Relaxed point defects in Al7Te7Sb3 (R3)

Each is one defect in a periodic cell, named by the atoms that it adds and removes. Nearby atoms may have rearranged, and its site needn't be the most stable one. Unless it was free, the lattice is the bulk crystal's, which may come from another functional.

One interstitial Sb atom (Al28Sb13Te28, charge +3), loosely relaxed in r2SCAN+rVV10:
69
Lattice="-7.3215 -12.6812 0 -14.643 0 0 0 -8.4541 -11.9753" pbc="T T T"
Te -7.307 -12.69 -11.835
Te -14.639 -16.922 -11.587
Al -14.18 -19.351 -10.664
Al -16.971 -16.096 -10.679
Al -12.785 -15.281 -10.674
Al -14.657 -8.446 -10.72
Te -11.522 -19.46 -10.632
Te -18.4 -18.337 -10.627
Te -14.032 -12.928 -10.642
Al -6.116 -17.181 -10.35
Al -11.846 -11.471 -10.348
Al -4.019 -9.399 -10.347
Te -7.917 -18.858 -9.493
Te -16.306 -10.102 -9.485
Te -12.392 -9.065 -9.512
Sb -7.33 -12.686 -8.594
Sb -6.239 -15.419 -8.361
Sb -10.258 -12.26 -8.375
Sb -5.461 -10.407 -8.351
Te -12.254 -16.124 -8.197
Te -16.525 -15.195 -8.2
Te -7.853 -6.711 -8.191
Al -14.657 -16.907 -7.247
Al -18.686 -16.123 -7.054
Al -11.971 -13.784 -7.062
Al -5.972 -8.14 -7.066
Al -12.837 -9.974 -7.002
Al -16.857 -9.235 -6.986
Al -14.193 -6.128 -6.998
Te -14.154 -12.297 -6.756
Te -3.604 -6.959 -6.76
Te -11.523 -6.082 -6.766
Sb -8.174 -16.512 -6.552
Sb -10.178 -10.034 -6.587
Sb -18.196 -11.511 -6.527
Te -14.634 -8.442 -5.729
Te -7.314 -12.688 -5.591
Al -21.476 -15.203 -4.68
Al -9.739 -11.839 -4.703
Al -5.389 -10.997 -4.683
Al -7.329 -4.228 -4.677
Te -18.836 -15.262 -4.579
Te -11.126 -14.083 -4.588
Te -6.666 -8.684 -4.589
Al -13.473 -12.782 -4.195
Al -4.357 -7.311 -4.199
Al -11.464 -5.27 -4.195
Te -15.22 -14.615 -3.489
Te -9.01 -5.878 -3.481
Te -5.049 -4.873 -3.509
Sb -17.147 -8.097 -2.46
Sb -13.731 -10.811 -2.428
Sb -13.06 -6.475 -2.441
Te -19.569 -11.863 -2.227
Te -9.255 -10.988 -2.24
Te -15.144 -2.5 -2.226
Al -7.343 -12.672 -1.317
Al -11.592 -11.81 -1.217
Al -19.07 -9.431 -1.215
Al -13.266 -4.128 -1.218
Al -5.396 -5.81 -1.017
Al -9.644 -5.081 -0.994
Al -6.895 -1.792 -0.999
Te -6.766 -8.101 -0.842
Te -10.949 -2.753 -0.83
Te -4.227 -1.825 -0.839
Sb -15.509 -12.199 -0.579
Sb -10.985 -7.33 -0.585
Sb -17.409 -5.867 -0.622

One interstitial Sb atom (Al28Sb13Te28, charge -1), relaxed in r2SCAN+rVV10:
69
Lattice="-7.3215 -12.6812 0 -14.643 0 0 0 -8.4541 -11.9753" pbc="T T T"
Te -7.596 -12.632 -11.791
Te -14.661 -17.012 -11.508
Al -12.824 -15.35 -10.666
Sb -4.055 -13.741 -10.65
Al -14.69 -8.416 -10.668
Te -11.523 -19.58 -10.603
Al -14.168 -19.421 -10.614
Te -18.356 -18.208 -10.605
Al -16.979 -15.893 -10.631
Te -14.041 -12.977 -10.595
Al -6.032 -16.962 -10.233
Al -11.777 -11.574 -10.225
Al -4.154 -9.554 -10.207
Te -7.857 -18.777 -9.516
Te -16.334 -10.1 -9.467
Te -12.397 -9.106 -9.537
Sb -9.911 -12.326 -8.458
Sb -6.327 -15.061 -8.423
Sb -5.711 -10.714 -8.382
Te -12.204 -16.09 -8.189
Te -7.797 -6.8 -8.135
Te -16.437 -15.366 -8.041
Al -14.533 -17.03 -7.17
Al -18.85 -16.073 -7.174
Al -11.814 -13.654 -7.179
Al -5.906 -8.375 -7.145
Al -12.786 -9.974 -7.021
Al -16.911 -9.269 -6.971
Al -14.249 -6.047 -7.001
Te -14.098 -12.293 -6.773
Te -11.587 -6.063 -6.783
Te -3.638 -6.982 -6.738
Sb -10.139 -10.099 -6.619
Sb -8.195 -16.441 -6.541
Sb -18.274 -11.525 -6.522
Te -14.633 -8.437 -5.803
Te -7.326 -12.685 -5.589
Al -6.898 -15.13 -4.657
Al -9.67 -11.867 -4.693
Te -18.891 -15.259 -4.613
Te -11.117 -14.09 -4.634
Al -5.458 -11.061 -4.636
Te -6.663 -8.698 -4.604
Al -7.195 -4.321 -4.606
Al -13.441 -12.809 -4.213
Al -4.363 -7.371 -4.165
Al -11.517 -5.229 -4.239
Te -15.196 -14.657 -3.556
Te -9.066 -5.874 -3.516
Te -4.971 -4.942 -3.3
Sb -17.163 -8.309 -2.511
Sb -13.111 -6.445 -2.465
Sb -13.73 -10.859 -2.408
Te -9.315 -11.018 -2.198
Te -0.567 -2.476 -2.189
Te -19.619 -11.832 -2.143
Al -7.388 -12.669 -1.26
Al -11.626 -11.9 -1.179
Al -13.384 -4.136 -1.178
Al -19.121 -9.398 -1.144
Al -9.754 -5.026 -1.069
Al -6.988 -1.879 -1.021
Sb -16.861 -5.885 -0.942
Te -6.778 -8.065 -0.789
Al -5.56 -5.684 -0.762
Te -11.113 -2.753 -0.822
Te -4.311 -1.877 -0.79
Sb -15.505 -12.24 -0.564
Sb -11.043 -7.303 -0.618

One interstitial Sb atom (Al28Sb13Te28, charge -3), relaxed in r2SCAN+rVV10:
69
Lattice="-7.3215 -12.6812 0 -14.643 0 0 0 -8.4541 -11.9753" pbc="T T T"
Te -6.947 -12.495 -11.8
Te -14.737 -16.944 -11.536
Al -14.63 -8.385 -10.808
Al -14.237 -19.361 -10.686
Al -17.105 -16.172 -10.666
Te -11.577 -19.443 -10.607
Te -13.861 -13.169 -10.634
Te -18.549 -18.294 -10.549
Al -12.736 -15.565 -10.479
Sb -9.561 -15.038 -10.393
Al -7.232 -16.464 -10.253
Al -4.128 -9.427 -10.256
Al -11.669 -11.701 -10.236
Te -16.313 -10.086 -9.586
Te -12.38 -9.221 -9.637
Te -7.926 -18.883 -9.445
Sb -5.716 -10.651 -8.47
Sb -9.83 -12.315 -8.399
Te -16.618 -15.254 -8.183
Sb -6.397 -14.985 -8.21
Te -7.831 -6.789 -8.199
Te -12.358 -16.182 -7.922
Al -14.831 -16.99 -7.166
Al -5.898 -8.33 -7.202
Al -18.918 -16.121 -7.145
Al -11.748 -13.672 -7.147
Al -12.755 -10.005 -7.098
Al -16.887 -9.322 -7.081
Al -14.192 -6.052 -6.996
Te -14.065 -12.33 -6.819
Te -3.584 -7.026 -6.792
Te -11.505 -6.088 -6.808
Sb -18.322 -11.523 -6.61
Sb -10.158 -10.022 -6.586
Sb -8.096 -16.441 -6.399
Te -14.63 -8.506 -5.894
Te -7.322 -12.791 -5.391
Al -9.573 -11.755 -4.689
Al -5.52 -11.089 -4.711
Te -6.654 -8.677 -4.676
Te -18.85 -15.296 -4.618
Te -11.053 -13.989 -4.582
Al -7.509 -4.389 -4.584
Al -13.41 -12.81 -4.258
Al -4.374 -7.356 -4.242
Al -11.542 -5.266 -4.228
Al -14.079 -3.414 -4.091
Te -5.078 -4.888 -3.625
Te -15.176 -14.642 -3.537
Te -9.155 -5.997 -3.233
Sb -13.799 -5.964 -3.097
Sb -13.746 -10.842 -2.464
Sb -17.196 -8.14 -2.46
Te -19.565 -11.771 -2.202
Te -9.265 -10.793 -2.221
Te -15.025 -2.402 -1.888
Al -7.369 -12.576 -1.398
Al -11.545 -11.685 -1.217
Al -19.075 -9.414 -1.071
Al -5.309 -5.709 -1.075
Al -6.721 -1.758 -1.105
Al -12.523 -5.198 -0.961
Te -6.697 -7.987 -0.896
Te -4.076 -1.656 -0.878
Te -10.849 -3.071 -0.788
Sb -15.479 -12.273 -0.605
Sb -11.2 -7.58 -0.591
Sb -17.345 -5.889 -0.647
Al -9.265 -5.184 -0.615

One interstitial Sb atom (Al28Sb13Te28, charge +4, atomic moments summing to 0.5 μB), loosely relaxed in r2SCAN+rVV10:
69
Lattice="-7.3215 -12.6812 0 -14.643 0 0 0 -8.4541 -11.9753" pbc="T T T"
Te -7.305 -12.692 -11.813
Te -14.64 -16.923 -11.588
Al -14.213 -19.362 -10.665
Al -16.963 -16.065 -10.681
Al -12.76 -15.309 -10.675
Al -14.662 -8.453 -10.714
Te -11.557 -19.507 -10.62
Te -18.433 -18.279 -10.612
Te -13.957 -12.93 -10.626
Al -6.165 -17.153 -10.392
Al -11.786 -11.446 -10.399
Al -4.02 -9.447 -10.389
Te -7.944 -18.85 -9.508
Te -16.306 -10.141 -9.498
Te -12.365 -9.053 -9.531
Sb -7.32 -12.68 -8.531
Sb -10.211 -12.2 -8.354
Sb -6.305 -15.42 -8.337
Sb -5.449 -10.432 -8.335
Te -12.232 -16.156 -8.198
Te -16.515 -15.163 -8.2
Te -7.894 -6.709 -8.192
Al -14.66 -16.903 -7.25
Al -18.687 -16.047 -7.044
Al -11.884 -13.835 -7.05
Al -12.802 -9.949 -7.027
Al -16.853 -9.28 -7.004
Al -6.045 -8.155 -7.047
Al -14.244 -6.119 -7.013
Te -14.054 -12.306 -6.79
Te -3.639 -7.024 -6.782
Te -11.578 -6.015 -6.783
Sb -10.132 -9.992 -6.56
Sb -8.24 -16.495 -6.531
Sb -18.205 -11.563 -6.518
Te -14.631 -8.453 -5.747
Te -7.318 -12.687 -5.547
Al -21.501 -15.218 -4.654
Al -9.74 -11.815 -4.672
Al -5.375 -11.001 -4.656
Al -7.33 -4.229 -4.685
Te -18.858 -15.238 -4.562
Te -11.092 -14.081 -4.566
Te -6.681 -8.703 -4.568
Al -13.456 -12.786 -4.198
Al -4.364 -7.322 -4.199
Al -11.474 -5.252 -4.191
Te -15.218 -14.612 -3.514
Te -9.018 -5.878 -3.503
Te -5.048 -4.875 -3.529
Sb -17.141 -8.093 -2.464
Sb -13.742 -10.815 -2.43
Sb -13.056 -6.485 -2.44
Te -19.567 -11.855 -2.199
Te -9.263 -10.986 -2.208
Te -15.141 -2.512 -2.194
Al -7.345 -12.675 -1.307
Al -11.611 -11.823 -1.217
Al -19.075 -9.409 -1.214
Al -13.239 -4.136 -1.219
Al -5.381 -5.788 -1.022
Al -9.625 -5.104 -1
Al -6.917 -1.795 -1.009
Te -6.777 -8.071 -0.876
Te -10.908 -2.757 -0.868
Te -4.243 -1.849 -0.869
Sb -15.529 -12.202 -0.59
Sb -10.976 -7.351 -0.597
Sb -17.39 -5.852 -0.638

One interstitial Sb atom (Al28Sb13Te28, charge +2, atomic moments summing to 0.4 μB), loosely relaxed in r2SCAN+rVV10:
69
Lattice="-7.3215 -12.6812 0 -14.643 0 0 0 -8.4541 -11.9753" pbc="T T T"
Te -7.309 -12.687 -11.888
Te -14.629 -16.94 -11.594
Al -14.172 -19.365 -10.657
Al -16.956 -16.128 -10.668
Al -12.809 -15.275 -10.658
Te -14.083 -12.934 -10.667
Al -14.648 -8.431 -10.719
Te -11.515 -19.448 -10.627
Te -18.373 -18.37 -10.636
Al -6.059 -17.143 -10.274
Al -11.89 -11.492 -10.325
Al -3.996 -9.388 -10.307
Te -7.892 -18.84 -9.502
Te -16.277 -10.072 -9.453
Te -12.398 -9.075 -9.506
Sb -7.5 -12.321 -8.805
Sb -6.167 -15.26 -8.416
Sb -10.372 -12.371 -8.359
Sb -5.333 -10.477 -8.299
Te -12.291 -16.142 -8.183
Te -16.519 -15.26 -8.186
Te -7.834 -6.789 -8.188
Al -14.672 -16.977 -7.245
Al -18.729 -16.203 -7.113
Al -5.914 -8.199 -7.079
Al -12.087 -13.81 -7.019
Al -12.869 -9.983 -6.991
Al -14.164 -6.08 -7.012
Al -16.837 -9.202 -6.944
Te -14.235 -12.286 -6.719
Te -3.589 -6.93 -6.748
Te -11.5 -6.16 -6.743
Sb -8.117 -16.44 -6.644
Sb -10.219 -10.103 -6.622
Sb -18.085 -11.491 -6.401
Te -7.308 -12.627 -5.657
Te -14.614 -8.393 -5.718
Al -6.819 -15.133 -4.751
Al -9.716 -11.861 -4.714
Al -5.395 -11.003 -4.668
Al -7.329 -4.256 -4.672
Te -18.827 -15.296 -4.625
Te -11.147 -14.086 -4.572
Te -6.651 -8.675 -4.593
Al -13.485 -12.777 -4.187
Al -4.353 -7.307 -4.199
Al -11.466 -5.284 -4.204
Te -15.217 -14.629 -3.495
Te -9.016 -5.892 -3.464
Te -5.044 -4.872 -3.496
Sb -17.155 -8.113 -2.454
Sb -13.728 -10.812 -2.418
Sb -13.054 -6.475 -2.431
Te -15.135 -2.487 -2.281
Te -19.581 -11.875 -2.212
Te -9.26 -10.989 -2.248
Al -7.356 -12.679 -1.316
Al -11.585 -11.806 -1.209
Al -19.075 -9.451 -1.203
Al -13.283 -4.117 -1.235
Al -5.389 -5.844 -1.017
Al -9.667 -5.07 -0.995
Al -6.882 -1.788 -1.013
Te -6.75 -8.12 -0.803
Te -10.971 -2.748 -0.81
Te -4.214 -1.815 -0.809
Sb -15.502 -12.204 -0.577
Sb -10.993 -7.317 -0.557
Sb -17.406 -5.891 -0.608

One interstitial Sb atom (Al28Sb13Te28, charge -2, atomic moments summing to 0.4 μB), relaxed in r2SCAN+rVV10:
69
Lattice="-7.3215 -12.6812 0 -14.643 0 0 0 -8.4541 -11.9753" pbc="T T T"
Te -7.473 -12.663 -11.843
Te -14.712 -16.935 -11.506
Al -12.821 -15.347 -10.664
Al -14.703 -8.386 -10.653
Te -11.549 -19.563 -10.613
Al -14.198 -19.36 -10.645
Te -18.333 -18.167 -10.616
Al -17.098 -15.753 -10.629
Te -14.052 -12.977 -10.596
Al -6.001 -16.92 -10.252
Sb -4.179 -13.682 -10.242
Al -11.786 -11.582 -10.229
Al -4.173 -9.547 -10.203
Te -7.838 -18.739 -9.514
Te -16.348 -10.082 -9.467
Te -12.398 -9.107 -9.549
Sb -6.292 -15.023 -8.452
Sb -9.916 -12.343 -8.469
Sb -5.728 -10.709 -8.381
Te -12.22 -16.106 -8.184
Te -7.817 -6.808 -8.163
Te -16.435 -15.363 -8.002
Al -14.565 -17.045 -7.178
Al -18.854 -16.06 -7.16
Al -11.812 -13.675 -7.179
Al -5.931 -8.375 -7.148
Al -12.782 -9.984 -7.038
Al -16.931 -9.266 -6.964
Al -14.272 -6.027 -6.975
Te -14.093 -12.303 -6.783
Te -3.66 -6.985 -6.778
Te -11.605 -6.054 -6.775
Sb -10.137 -10.116 -6.629
Sb -18.3 -11.517 -6.512
Sb -8.284 -16.52 -6.414
Te -14.628 -8.453 -5.83
Te -7.325 -12.717 -5.577
Al -9.661 -11.876 -4.693
Te -18.919 -15.263 -4.59
Al -6.931 -15.177 -4.631
Te -11.115 -14.093 -4.629
Al -5.48 -11.059 -4.622
Te -6.696 -8.7 -4.611
Al -7.202 -4.333 -4.64
Al -13.439 -12.811 -4.221
Al -4.382 -7.365 -4.203
Al -11.516 -5.231 -4.227
Te -15.19 -14.661 -3.572
Te -9.065 -5.87 -3.519
Te -4.988 -4.933 -3.381
Sb -17.126 -8.45 -2.706
Sb -13.094 -6.462 -2.451
Sb -13.707 -10.853 -2.424
Te -9.3 -11.012 -2.198
Te -19.639 -11.845 -2.135
Te -0.571 -2.494 -2.145
Al -7.39 -12.68 -1.242
Al -11.611 -11.894 -1.183
Al -19.05 -9.394 -1.179
Al -13.369 -4.15 -1.173
Sb -17.075 -6.064 -1.103
Al -9.677 -5.033 -1.048
Al -6.988 -1.885 -1.026
Te -6.639 -7.977 -0.809
Te -11.084 -2.775 -0.811
Te -4.304 -1.871 -0.788
Al -5.18 -5.691 -0.7
Sb -15.497 -12.222 -0.593
Sb -11.016 -7.29 -0.595

One interstitial Te atom (Al28Sb12Te29, charge +2), loosely relaxed in r2SCAN+rVV10:
69
Lattice="-7.3215 -12.6812 0 -14.643 0 0 0 -8.4541 -11.9753" pbc="T T T"
Te -7.429 -12.655 -11.71
Te -14.88 -16.706 -11.481
Te -18.035 -13.939 -11.377
Al -14.289 -19.46 -10.737
Al -14.723 -8.461 -10.688
Te -11.66 -19.423 -10.648
Te -18.447 -18.344 -10.566
Al -12.814 -15.166 -10.627
Te -14.038 -12.84 -10.616
Al -6.156 -17.074 -10.169
Al -17.153 -16.108 -10.195
Al -11.724 -11.512 -10.202
Al -4.236 -9.429 -10.199
Te -7.969 -18.843 -9.51
Te -16.431 -10.062 -9.489
Te -12.437 -9.086 -9.519
Sb -6.35 -15.068 -8.42
Sb -9.894 -12.323 -8.443
Sb -5.776 -10.685 -8.419
Te -12.256 -16.071 -8.207
Te -7.855 -6.735 -8.221
Te -16.505 -15.313 -7.807
Al -11.822 -13.629 -7.175
Al -5.953 -8.347 -7.195
Al -14.524 -17.046 -7.125
Al -18.954 -16.094 -7.063
Al -12.801 -9.984 -7.01
Al -16.951 -9.26 -6.979
Al -14.281 -6.084 -7.009
Te -14.126 -12.296 -6.8
Te -3.673 -6.954 -6.779
Te -11.6 -6.09 -6.78
Sb -8.192 -16.435 -6.615
Sb -18.335 -11.509 -6.562
Sb -10.151 -10.094 -6.613
Te -14.664 -8.446 -5.806
Te -7.367 -12.716 -5.609
Al -6.957 -15.148 -4.656
Al -9.695 -11.872 -4.696
Al -5.513 -11.081 -4.672
Te -11.15 -14.092 -4.628
Te -6.704 -8.693 -4.642
Te -18.948 -15.273 -4.533
Al -7.124 -4.384 -4.545
Al -13.473 -12.814 -4.253
Al -4.37 -7.463 -4.255
Al -11.436 -5.23 -4.281
Te -15.17 -14.718 -3.553
Te -9.026 -5.91 -3.439
Te -4.838 -5.033 -3.265
Sb -17.194 -8.845 -2.853
Sb -13.751 -10.84 -2.463
Sb -12.97 -6.393 -2.411
Te -19.681 -11.903 -2.177
Te -9.313 -11 -2.208
Te -0.595 -2.567 -2.178
Sb -16.06 -6.574 -1.583
Al -7.454 -12.714 -1.273
Al -11.634 -11.829 -1.212
Al -19.116 -9.509 -1.153
Al -13.255 -4.027 -1.175
Al -9.657 -5.049 -0.969
Al -6.97 -1.856 -1.027
Te -6.753 -8.14 -0.779
Al -5.609 -5.785 -0.833
Te -10.961 -2.731 -0.783
Te -4.319 -1.794 -0.781
Sb -15.597 -12.218 -0.7
Sb -11.018 -7.327 -0.51

One interstitial Te atom (Al28Sb12Te29, charge +4), loosely relaxed in r2SCAN+rVV10:
69
Lattice="-7.3215 -12.6812 0 -14.643 0 0 0 -8.4541 -11.9753" pbc="T T T"
Te -7.317 -12.721 -11.864
Te -14.592 -16.943 -11.631
Al -14.197 -19.382 -10.67
Te -18.336 -18.304 -10.679
Al -16.893 -16.058 -10.722
Al -12.701 -15.366 -10.718
Al -14.622 -8.265 -10.664
Te -11.548 -19.525 -10.625
Te -13.863 -12.965 -10.598
Al -11.707 -11.465 -10.488
Al -5.981 -17.044 -10.426
Al -4.137 -9.496 -10.267
Te -16.272 -10.028 -9.591
Te -12.298 -9.061 -9.572
Te -7.893 -18.578 -9.481
Te -5.493 -14.757 -9.044
Sb -10.179 -12.357 -8.401
Sb -5.697 -10.7 -8.445
Te -12.172 -16.194 -8.232
Te -16.427 -15.244 -8.191
Te -7.844 -6.793 -8.19
Sb -7.997 -14.338 -7.648
Al -14.576 -17.019 -7.297
Al -18.703 -16.042 -7.165
Al -5.926 -8.362 -7.212
Al -11.981 -13.842 -7.08
Al -12.742 -9.98 -7.088
Al -16.847 -9.318 -7.069
Al -14.328 -6.029 -6.964
Te -11.669 -5.961 -6.867
Te -14.103 -12.275 -6.813
Te -3.608 -7.064 -6.839
Sb -18.214 -11.595 -6.686
Sb -10.015 -10.115 -6.666
Sb -8.578 -16.689 -5.992
Te -14.59 -8.456 -5.829
Te -7.321 -12.788 -5.398
Te -18.952 -15.244 -4.669
Al -9.792 -11.854 -4.676
Al -5.235 -10.984 -4.74
Te -6.615 -8.745 -4.661
Al -7.29 -4.24 -4.725
Te -11.181 -14.083 -4.573
Al -21.591 -15.282 -4.401
Al -4.325 -7.339 -4.271
Al -11.476 -5.243 -4.261
Al -13.528 -12.768 -4.219
Te -15.262 -14.633 -3.58
Te -9.015 -5.924 -3.642
Te -5.002 -4.886 -3.597
Sb -17.079 -8.059 -2.522
Sb -13.066 -6.461 -2.491
Sb -13.746 -10.814 -2.435
Te -19.518 -11.861 -2.255
Te -9.291 -10.971 -2.24
Te -15.129 -2.468 -1.93
Al -7.303 -12.545 -1.269
Al -18.994 -9.407 -1.283
Al -11.628 -11.854 -1.201
Al -13.19 -4.152 -1.191
Al -5.392 -5.745 -1.087
Al -9.535 -5.127 -1.125
Al -6.938 -1.862 -1.066
Te -10.86 -2.778 -0.96
Te -6.697 -8.093 -0.926
Te -4.276 -1.844 -0.838
Sb -10.952 -7.343 -0.706
Sb -17.385 -5.846 -0.673
Sb -15.511 -12.226 -0.607

One interstitial Te atom (Al28Sb12Te29, charge -2), loosely relaxed in r2SCAN+rVV10:
69
Lattice="-7.3215 -12.6812 0 -14.643 0 0 0 -8.4541 -11.9753" pbc="T T T"
Te -7.389 -12.669 -11.858
Te -14.677 -16.931 -11.486
Al -17.108 -15.686 -10.722
Te -11.542 -19.554 -10.584
Al -14.191 -19.355 -10.633
Te -18.332 -18.1 -10.585
Al -12.777 -15.356 -10.647
Te -14.006 -12.982 -10.572
Al -14.699 -8.41 -10.633
Al -6.024 -16.889 -10.179
Te -4.197 -13.701 -10.213
Al -11.743 -11.584 -10.207
Al -4.185 -9.533 -10.176
Te -7.831 -18.764 -9.491
Te -16.359 -10.1 -9.453
Te -12.379 -9.11 -9.543
Sb -9.883 -12.35 -8.438
Sb -5.756 -10.703 -8.36
Sb -6.453 -15.073 -8.282
Te -12.218 -16.109 -8.157
Te -7.819 -6.796 -8.154
Te -16.485 -15.34 -8.044
Al -14.603 -17.01 -7.202
Al -11.793 -13.677 -7.158
Al -18.888 -16.044 -7.129
Al -5.943 -8.374 -7.132
Al -12.768 -9.991 -7.033
Al -14.249 -6.068 -6.96
Al -16.931 -9.292 -6.946
Te -14.076 -12.308 -6.775
Te -3.657 -7.01 -6.782
Te -11.59 -6.051 -6.753
Sb -10.128 -10.119 -6.604
Sb -18.322 -11.531 -6.502
Sb -8.268 -16.579 -6.353
Te -14.619 -8.483 -5.814
Te -7.335 -12.734 -5.517
Al -9.661 -11.865 -4.65
Al -7.218 -4.317 -4.661
Al -6.927 -15.193 -4.573
Te -11.11 -14.084 -4.601
Al -5.479 -11.076 -4.587
Te -6.702 -8.719 -4.597
Te -18.914 -15.274 -4.55
Al -13.432 -12.803 -4.209
Al -4.391 -7.38 -4.214
Al -11.497 -5.243 -4.201
Te -15.184 -14.652 -3.563
Te -9.039 -5.876 -3.513
Te -4.994 -4.934 -3.431
Sb -17.146 -8.566 -2.783
Sb -13.701 -10.844 -2.411
Sb -13.047 -6.485 -2.413
Te -9.288 -11.007 -2.157
Te -19.644 -11.859 -2.097
Te -15.2 -2.529 -2.089
Al -7.389 -12.698 -1.219
Al -11.607 -11.876 -1.157
Al -19.048 -9.397 -1.16
Sb -17.05 -6.174 -1.23
Al -13.316 -4.164 -1.148
Al -9.609 -5.048 -1.031
Al -6.969 -1.873 -1.021
Te -6.611 -7.943 -0.76
Te -11.029 -2.791 -0.787
Te -4.29 -1.85 -0.769
Al -5.052 -5.722 -0.727
Sb -15.491 -12.217 -0.583
Sb -10.956 -7.298 -0.564

One interstitial Te atom (Al28Sb12Te29, charge -4), loosely relaxed in r2SCAN+rVV10:
69
Lattice="-7.3215 -12.6812 0 -14.643 0 0 0 -8.4541 -11.9753" pbc="T T T"
Te -7.431 -12.656 -11.93
Te -14.734 -16.911 -11.481
Al -17.183 -15.634 -10.736
Al -12.837 -15.335 -10.678
Te -11.56 -19.466 -10.648
Al -14.218 -19.367 -10.599
Te -18.365 -18.077 -10.589
Te -14.053 -12.951 -10.613
Al -14.997 -8.518 -10.506
Al -6.064 -16.878 -10.207
Al -11.797 -11.547 -10.245
Al -4.445 -9.456 -10.17
Te -4.383 -13.747 -10.15
Te -12.556 -9.112 -9.581
Te -7.882 -18.767 -9.474
Te -16.656 -10.202 -9.299
Sb -6.412 -10.442 -8.861
Sb -9.899 -12.282 -8.509
Sb -6.554 -15.092 -8.295
Te -12.242 -16.046 -8.18
Te -16.535 -15.21 -8.066
Te -7.796 -6.657 -8.115
Al -6.012 -8.477 -7.263
Al -14.648 -16.875 -7.211
Al -18.932 -15.972 -7.17
Al -11.795 -13.607 -7.21
Al -12.797 -9.957 -7.043
Al -14.261 -6.023 -6.963
Te -14.089 -12.286 -6.813
Te -3.707 -7.123 -6.832
Te -11.594 -5.974 -6.799
Sb -10.141 -10.062 -6.672
Al -16.985 -9.418 -6.737
Sb -8.339 -16.621 -6.249
Te -14.593 -8.413 -5.832
Te -7.234 -12.667 -5.587
Sb -17.489 -11.333 -5.06
Te -11.119 -13.999 -4.653
Al -9.598 -11.819 -4.73
Te -6.698 -8.781 -4.666
Al -7.227 -4.252 -4.68
Te -18.929 -15.22 -4.582
Al -6.945 -15.129 -4.607
Al -5.354 -11.083 -4.502
Al -4.432 -7.396 -4.269
Al -13.48 -12.749 -4.236
Al -11.531 -5.189 -4.242
Te -9.067 -5.841 -3.571
Te -15.181 -14.624 -3.543
Te -5.018 -4.945 -3.482
Sb -17.183 -8.569 -2.816
Sb -13.778 -10.784 -2.455
Sb -13.095 -6.436 -2.456
Te -9.358 -10.962 -2.213
Te -0.608 -2.486 -2.13
Te -19.856 -11.857 -1.917
Al -11.685 -11.808 -1.204
Al -19.086 -9.39 -1.17
Sb -17.098 -6.093 -1.202
Al -13.373 -4.116 -1.19
Al -7.593 -12.682 -1.098
Al -9.649 -5.014 -1.094
Al -6.974 -1.812 -0.986
Te -6.652 -7.919 -0.785
Te -11.071 -2.757 -0.825
Te -4.307 -1.775 -0.803
Al -5.078 -5.696 -0.735
Sb -15.519 -12.169 -0.587
Sb -11.009 -7.25 -0.603

One interstitial Te atom (Al28Sb12Te29, charge +1, atomic moments summing to 0.4 μB), relaxed in r2SCAN+rVV10:
69
Lattice="-7.3215 -12.6812 0 -14.643 0 0 0 -8.4541 -11.9753" pbc="T T T"
Te -7.428 -12.662 -11.703
Te -14.785 -16.872 -11.562
Te -17.976 -13.934 -11.496
Al -14.277 -19.359 -10.653
Al -14.72 -8.46 -10.672
Te -11.625 -19.464 -10.61
Te -18.453 -18.324 -10.567
Al -12.854 -15.29 -10.648
Te -14.035 -12.919 -10.619
Al -17 -16.157 -10.356
Al -6.148 -17.058 -10.151
Al -11.749 -11.562 -10.202
Al -4.218 -9.446 -10.185
Te -7.948 -18.84 -9.485
Te -16.411 -10.089 -9.478
Te -12.433 -9.118 -9.521
Sb -6.367 -15.073 -8.391
Sb -9.916 -12.35 -8.433
Sb -5.756 -10.711 -8.41
Te -12.255 -16.091 -8.193
Te -7.851 -6.771 -8.151
Te -16.505 -15.324 -7.93
Al -11.837 -13.659 -7.163
Al -5.956 -8.378 -7.173
Al -14.55 -17.039 -7.144
Al -18.926 -16.091 -7.097
Al -12.808 -10.001 -7.008
Al -16.94 -9.282 -6.969
Al -14.263 -6.093 -6.984
Te -14.131 -12.315 -6.774
Te -3.674 -6.988 -6.773
Te -11.591 -6.08 -6.769
Sb -8.181 -16.448 -6.569
Sb -10.161 -10.115 -6.61
Sb -18.323 -11.53 -6.548
Te -14.658 -8.463 -5.791
Te -7.362 -12.711 -5.585
Al -9.699 -11.877 -4.678
Al -5.494 -11.084 -4.652
Te -18.904 -15.253 -4.568
Al -6.914 -15.138 -4.644
Te -11.147 -14.103 -4.615
Te -6.728 -8.728 -4.634
Al -7.198 -4.341 -4.571
Al -4.401 -7.49 -4.252
Al -13.469 -12.823 -4.219
Al -11.447 -5.216 -4.247
Te -15.184 -14.696 -3.506
Te -9.031 -5.907 -3.446
Te -4.921 -5.027 -3.329
Sb -17.191 -8.695 -2.778
Sb -13.76 -10.859 -2.432
Sb -13.015 -6.409 -2.447
Te -19.644 -11.868 -2.158
Te -9.321 -10.995 -2.194
Te -15.173 -2.504 -2.158
Sb -16.382 -6.082 -1.923
Al -7.418 -12.663 -1.257
Al -11.64 -11.83 -1.176
Al -13.256 -4.077 -1.172
Al -19.116 -9.452 -1.145
Al -9.663 -5.07 -0.97
Al -6.96 -1.848 -0.984
Al -5.626 -5.761 -0.874
Te -6.769 -8.118 -0.756
Te -10.97 -2.753 -0.774
Te -4.303 -1.806 -0.771
Sb -15.559 -12.224 -0.599
Sb -11.031 -7.336 -0.55
